Relaxed structures from a DFT study of gaseous GeCpCl3; name: trichloro(cyclopentadienyl)germane

They can include metastable forms and fragments. An ion may have rearranged or come apart. Learned potentials proposed many of the starting structures.

The neutral form of GeCpCl3 (5 C, 3 Cl, 1 Ge and 5 H atoms, singlet), relaxed in ωB97X-D3(BJ):
14
pbc="F F F"
Ge -1.333 1.089 0.666
C 0.051 -0.199 -1.358
C 0.359 0.723 -0.221
C 1.163 -0.112 0.724
C 1.227 -1.373 0.233
C 0.539 -1.427 -1.058
H -0.513 0.092 -2.246
H 0.773 1.71 -0.483
H 1.575 0.255 1.665
H 1.712 -2.224 0.716
H 0.437 -2.324 -1.673
Cl -2.631 2.173 -0.63
Cl -2.338 -0.675 1.269
Cl -1.022 2.293 2.395

The cation of GeCpCl3 (5 C, 3 Cl, 1 Ge and 5 H atoms, charge +1, doublet), relaxed in ωB97X-D3(BJ):
14
pbc="F F F"
Ge -1.425 1.133 0.712
C 0.063 -0.175 -1.336
C 0.329 0.737 -0.209
C 1.151 -0.083 0.698
C 1.202 -1.408 0.215
C 0.543 -1.464 -1.019
H -0.451 0.109 -2.259
H 0.688 1.751 -0.447
H 1.622 0.283 1.616
H 1.682 -2.246 0.725
H 0.417 -2.352 -1.641
Cl -2.601 2.16 -0.684
Cl -2.256 -0.728 1.228
Cl -0.964 2.283 2.4

The anion of GeCpCl3 (5 C, 3 Cl, 1 Ge and 5 H atoms, charge -1, doublet), relaxed in ωB97X-D3(BJ):
14
pbc="F F F"
Ge -1.474 1.052 0.837
C -0.21 -0.779 -1.024
C 0.007 0.569 -0.457
C 1.252 0.44 0.341
C 1.652 -0.861 0.318
C 0.743 -1.62 -0.537
H -1.057 -1.042 -1.66
H -0.065 1.428 -1.139
H 1.71 1.266 0.89
H 2.501 -1.283 0.863
H 0.803 -2.697 -0.717
Cl -3.179 1.142 -0.606
Cl -1.864 -0.976 1.931
Cl -0.819 3.36 0.96

The neutral form of GeCpCl2 (5 C, 2 Cl, 1 Ge and 5 H atoms, doublet), relaxed in ωB97X-D3(BJ):
13
pbc="F F F"
Ge -2.071 0.199 -0.301
C 1.352 -0.776 -0.69
C 0.544 0.102 -1.335
C -0.19 0.902 -0.311
C 0.367 0.45 0.992
C 1.245 -0.559 0.752
H 1.984 -1.531 -1.161
H 0.402 0.199 -2.412
H -0.302 1.984 -0.475
H 0.063 0.849 1.96
H 1.789 -1.126 1.51
Cl -3.099 1.206 1.314
Cl -2.085 -1.899 0.158

The cation of GeCpCl2 (5 C, 2 Cl, 1 Ge and 5 H atoms, charge +1, singlet), relaxed in ωB97X-D3(BJ):
13
pbc="F F F"
Ge -1.381 -0.589 0.614
C 1.397 -0.312 -0.777
C 0.29 0.275 -1.405
C -0.532 0.918 -0.43
C 0.157 0.689 0.9
C 1.329 -0.07 0.602
H 2.163 -0.907 -1.276
H 0.049 0.21 -2.469
H -1.25 1.72 -0.623
H -0.001 1.306 1.79
H 2.028 -0.447 1.353
Cl -3.167 -0.214 1.599
Cl -1.082 -2.58 0.121

The anion of GeCpCl2 (5 C, 2 Cl, 1 Ge and 5 H atoms, charge -1, singlet), relaxed in ωB97X-D3(BJ):
13
pbc="F F F"
Ge 1.154 1.489 -0.334
C -1.189 0.091 -0.495
C -1.552 -0.068 0.83
C -0.483 -0.739 1.523
C 0.537 -0.993 0.624
C 0.167 -0.41 -0.656
H -1.763 0.589 -1.279
H -2.477 0.292 1.288
H -0.468 -0.97 2.592
H 1.5 -1.459 0.838
H 0.596 -0.716 -1.614
Cl 3.262 0.645 -0.832
Cl 0.716 2.251 -2.486
